Relaxed structures: R-3m GeSb2Te4(0001) on I41/amd YVO4(100)

6 cells of GeSb2Te4(0001) on 2 of YVO4(100), with [10-10] along [010]; the film is strained by −1.7% and −3.7% in the plane and +2.9% along its normal. The learned potential PET-MAD placed the film on the substrate, for up to three pairs of terminations. DFT then relaxed up to 6 Å on each side of the interface, with the rest of the substrate held and the rest of the film rigid, and the same atoms of each slab alone.

The interface (12 Ge, 96 O, 24 Sb, 48 Te, 24 V and 24 Y atoms), relaxed in r2SCAN+rVV10:
228
Lattice="0 7.1039 0 -12.5675 0 0 0 0 61.44" pbc="T T F"
O -6.686 0.001 6.78
O -0.403 0.001 6.78
O -7.448 3.547 6.779
O -1.164 3.547 6.779
O -8.986 1.297 7.914
O -2.703 1.297 7.914
O -11.431 2.249 7.912
O -5.147 2.249 7.912
O -11.432 4.851 7.908
O -5.148 4.851 7.908
O -8.983 5.801 7.911
O -2.7 5.801 7.911
V -6.292 3.55 7.965
V -0.008 3.55 7.965
V -7.842 7.101 7.968
V -1.558 7.101 7.968
Y -9.385 3.549 8.104
Y -3.102 3.549 8.104
Y -11.033 7.101 8.104
Y -4.75 7.101 8.104
O -7.35 3.552 9.343
O -1.067 3.552 9.343
O -6.783 7.098 9.344
O -0.499 7.098 9.344
O -9.89 3.553 10.281
O -3.606 3.553 10.281
O -10.529 7.1 10.282
O -4.245 7.1 10.282
V -9.428 0 11.593
V -3.144 0 11.593
O -8.339 1.308 11.596
O -2.055 1.308 11.596
O -12.079 2.243 11.596
O -5.795 2.243 11.596
V -10.992 3.552 11.592
Y -7.84 3.552 11.567
V -4.708 3.552 11.592
Y -1.556 3.552 11.567
O -12.083 4.859 11.597
O -5.799 4.859 11.597
O -8.339 5.795 11.601
O -2.055 5.795 11.601
Y -6.295 7.103 11.569
Y -0.011 7.103 11.569
O -10.52 0 12.897
O -4.236 0 12.897
O -9.902 3.552 12.897
O -3.618 3.552 12.897
O -6.76 0 13.822
O -0.477 0 13.822
O -7.378 3.552 13.822
O -1.094 3.552 13.822
Y -10.996 0 15.136
V -7.855 0 15.136
Y -4.713 0 15.136
V -1.571 0 15.136
O -8.949 1.313 15.136
O -2.665 1.313 15.136
O -11.473 2.239 15.136
O -5.189 2.239 15.136
Y -9.426 3.552 15.136
V -6.284 3.552 15.136
Y -3.142 3.552 15.136
V 0 3.552 15.136
O -11.473 4.865 15.136
O -5.189 4.865 15.136
O -8.949 5.79 15.136
O -2.665 5.79 15.136
O -6.76 0 16.449
O -0.477 0 16.449
O -7.378 3.552 16.449
O -1.094 3.552 16.449
O -10.52 0 17.374
O -4.236 0 17.374
O -9.902 3.552 17.374
O -3.618 3.552 17.374
V -9.426 0 18.688
Y -6.284 0 18.688
V -3.142 0 18.688
Y 0 0 18.688
O -8.331 1.313 18.688
O -2.048 1.313 18.688
O -12.091 2.239 18.688
O -5.807 2.239 18.688
V -10.996 3.552 18.688
Y -7.855 3.552 18.688
V -4.713 3.552 18.688
Y -1.571 3.552 18.688
O -12.091 4.865 18.688
O -5.807 4.865 18.688
O -8.331 5.79 18.688
O -2.048 5.79 18.688
O -10.52 0 20.001
O -4.236 0 20.001
O -9.902 3.552 20.001
O -3.618 3.552 20.001
O -6.76 0 20.926
O -0.477 0 20.926
O -7.378 3.552 20.926
O -1.094 3.552 20.926
Y -10.987 0.001 22.247
V -1.567 0.004 22.235
O -8.941 1.307 22.24
O -2.651 1.315 22.219
O -11.482 2.245 22.239
O -5.204 2.236 22.22
V -6.288 3.548 22.235
Y -9.436 3.55 22.246
Y -3.152 3.553 22.247
V -0.005 3.556 22.235
O -11.488 4.867 22.219
O -5.198 4.859 22.24
O -8.936 5.789 22.219
O -2.657 5.796 22.239
V -7.851 7.1 22.235
Y -4.704 7.102 22.246
O -0.469 0.018 23.549
O -7.386 3.533 23.549
O -1.104 3.57 23.549
O -6.754 7.085 23.549
O -4.218 0.069 24.465
O -3.64 3.481 24.47
O -9.923 3.624 24.465
O -10.5 7.035 24.47
Y -6.255 0 25.739
Y -1.601 3.548 25.74
Y -7.886 3.554 25.739
Y -12.54 7.102 25.739
V -9.435 0.006 25.829
O -8.297 1.304 25.784
O -12.126 2.247 25.777
V -10.99 3.547 25.822
V -4.706 3.555 25.828
O -5.844 4.854 25.784
O -2.014 5.797 25.779
V -3.151 7.097 25.822
O -2.021 1.301 25.977
O -5.835 2.248 25.98
O -12.12 4.854 25.979
O -8.307 5.801 25.979
O -10.575 0.096 27.038
O -9.851 3.458 27.03
O -3.566 3.643 27.038
O -4.29 7.005 27.03
Te -12.402 1.79 29.461
Te -8.137 1.786 29.473
Te -3.982 1.78 29.535
Te -10.275 5.329 29.535
Te -6.113 5.34 29.466
Te -1.849 5.344 29.468
Sb -6.076 2.928 31.249
Sb -1.892 2.935 31.236
Sb -10.264 2.955 31.216
Sb -12.36 6.485 31.24
Sb -8.175 6.481 31.244
Sb -3.988 6.509 31.217
Te -10.265 0.543 33.323
Te -6.065 0.548 33.27
Te -1.906 0.549 33.283
Te -12.347 4.101 33.282
Te -8.189 4.098 33.273
Te -3.984 4.095 33.321
Ge -12.362 1.697 35.008
Ge -8.173 1.697 35.008
Ge -3.983 1.697 35.008
Ge -10.267 5.249 35.008
Ge -6.078 5.249 35.008
Ge -1.889 5.249 35.008
Te -10.268 2.878 36.741
Te -6.079 2.878 36.741
Te -1.89 2.878 36.741
Te -12.363 6.43 36.741
Te -8.173 6.43 36.741
Te -3.984 6.43 36.741
Sb -10.266 0.504 38.803
Sb -6.077 0.504 38.803
Sb -1.888 0.504 38.803
Sb -12.361 4.056 38.803
Sb -8.172 4.056 38.803
Sb -3.983 4.056 38.803
Te -12.363 1.678 40.552
Te -8.173 1.678 40.552
Te -3.984 1.678 40.552
Te -10.268 5.23 40.552
Te -6.079 5.23 40.552
Te -1.89 5.23 40.552
Te -10.268 2.907 43.611
Te -6.079 2.907 43.611
Te -1.889 2.907 43.611
Te -12.362 6.459 43.611
Te -8.173 6.459 43.611
Te -3.984 6.459 43.611
Sb -10.267 0.524 45.36
Sb -6.078 0.524 45.36
Sb -1.889 0.524 45.36
Sb -12.361 4.076 45.36
Sb -8.172 4.076 45.36
Sb -3.983 4.076 45.36
Te -12.363 1.707 47.422
Te -8.174 1.707 47.422
Te -3.984 1.707 47.422
Te -10.268 5.258 47.422
Te -6.079 5.258 47.422
Te -1.89 5.258 47.422
Ge -10.267 2.881 49.154
Ge -6.078 2.881 49.154
Ge -1.889 2.881 49.154
Ge -12.362 6.433 49.154
Ge -8.173 6.433 49.154
Ge -3.983 6.433 49.154
Te -10.267 0.495 50.852
Te -6.078 0.495 50.852
Te -1.889 0.495 50.852
Te -12.362 4.047 50.852
Te -8.173 4.047 50.852
Te -3.984 4.047 50.852
Sb -12.356 1.662 52.917
Sb -8.167 1.662 52.917
Sb -3.978 1.662 52.917
Sb -10.261 5.214 52.917
Sb -6.072 5.214 52.917
Sb -1.883 5.214 52.917
Te -10.266 2.828 54.666
Te -6.077 2.828 54.666
Te -1.888 2.828 54.666
Te -12.361 6.38 54.666
Te -8.172 6.38 54.666
Te -3.982 6.38 54.666

The strained slab of R-3m GeSb2Te4(0001) alone (12 Ge, 24 Sb and 48 Te atoms), relaxed in r2SCAN+rVV10:
84
Lattice="0 7.1039 0 -12.5675 0 0 0 0 38.4" pbc="T T F"
Te -12.366 1.785 6.617
Te -8.177 1.785 6.617
Te -3.987 1.785 6.617
Te -10.271 5.337 6.617
Te -6.082 5.337 6.618
Te -1.892 5.337 6.617
Sb -10.271 2.942 8.359
Sb -6.081 2.942 8.358
Sb -1.892 2.943 8.359
Sb -12.365 6.495 8.359
Sb -8.176 6.494 8.358
Sb -3.986 6.494 8.359
Te -10.271 0.552 10.413
Te -6.082 0.552 10.413
Te -1.893 0.552 10.413
Te -12.366 4.104 10.413
Te -8.177 4.104 10.413
Te -3.988 4.104 10.413
Ge -12.365 1.705 12.13
Ge -8.176 1.705 12.13
Ge -3.987 1.705 12.13
Ge -10.271 5.257 12.13
Ge -6.081 5.257 12.13
Ge -1.892 5.257 12.13
Te -10.271 2.887 13.862
Te -6.082 2.887 13.862
Te -1.893 2.887 13.862
Te -12.366 6.439 13.862
Te -8.177 6.439 13.862
Te -3.987 6.439 13.862
Sb -10.27 0.513 15.924
Sb -6.081 0.513 15.924
Sb -1.891 0.513 15.924
Sb -12.364 4.065 15.924
Sb -8.175 4.065 15.924
Sb -3.986 4.065 15.924
Te -12.366 1.686 17.673
Te -8.177 1.686 17.673
Te -3.987 1.686 17.673
Te -10.271 5.238 17.673
Te -6.082 5.238 17.673
Te -1.893 5.238 17.673
Te -10.271 2.916 20.732
Te -6.082 2.916 20.732
Te -1.893 2.916 20.732
Te -12.366 6.468 20.732
Te -8.177 6.468 20.732
Te -3.987 6.468 20.732
Sb -10.27 0.533 22.482
Sb -6.081 0.533 22.482
Sb -1.892 0.533 22.482
Sb -12.365 4.085 22.482
Sb -8.176 4.085 22.482
Sb -3.986 4.085 22.482
Te -12.366 1.715 24.543
Te -8.177 1.715 24.543
Te -3.988 1.715 24.543
Te -10.271 5.267 24.543
Te -6.082 5.267 24.543
Te -1.893 5.267 24.543
Ge -10.271 2.889 26.276
Ge -6.081 2.889 26.276
Ge -1.892 2.889 26.276
Ge -12.365 6.441 26.276
Ge -8.176 6.441 26.276
Ge -3.987 6.441 26.276
Te -10.271 0.504 27.973
Te -6.082 0.504 27.973
Te -1.892 0.504 27.973
Te -12.365 4.056 27.973
Te -8.176 4.056 27.973
Te -3.987 4.056 27.973
Sb -12.359 1.671 30.039
Sb -8.17 1.671 30.039
Sb -3.981 1.671 30.039
Sb -10.265 5.223 30.039
Sb -6.076 5.223 30.039
Sb -1.886 5.223 30.039
Te -10.27 2.836 31.787
Te -6.08 2.836 31.787
Te -1.891 2.836 31.787
Te -12.364 6.388 31.787
Te -8.175 6.388 31.787
Te -3.986 6.388 31.787
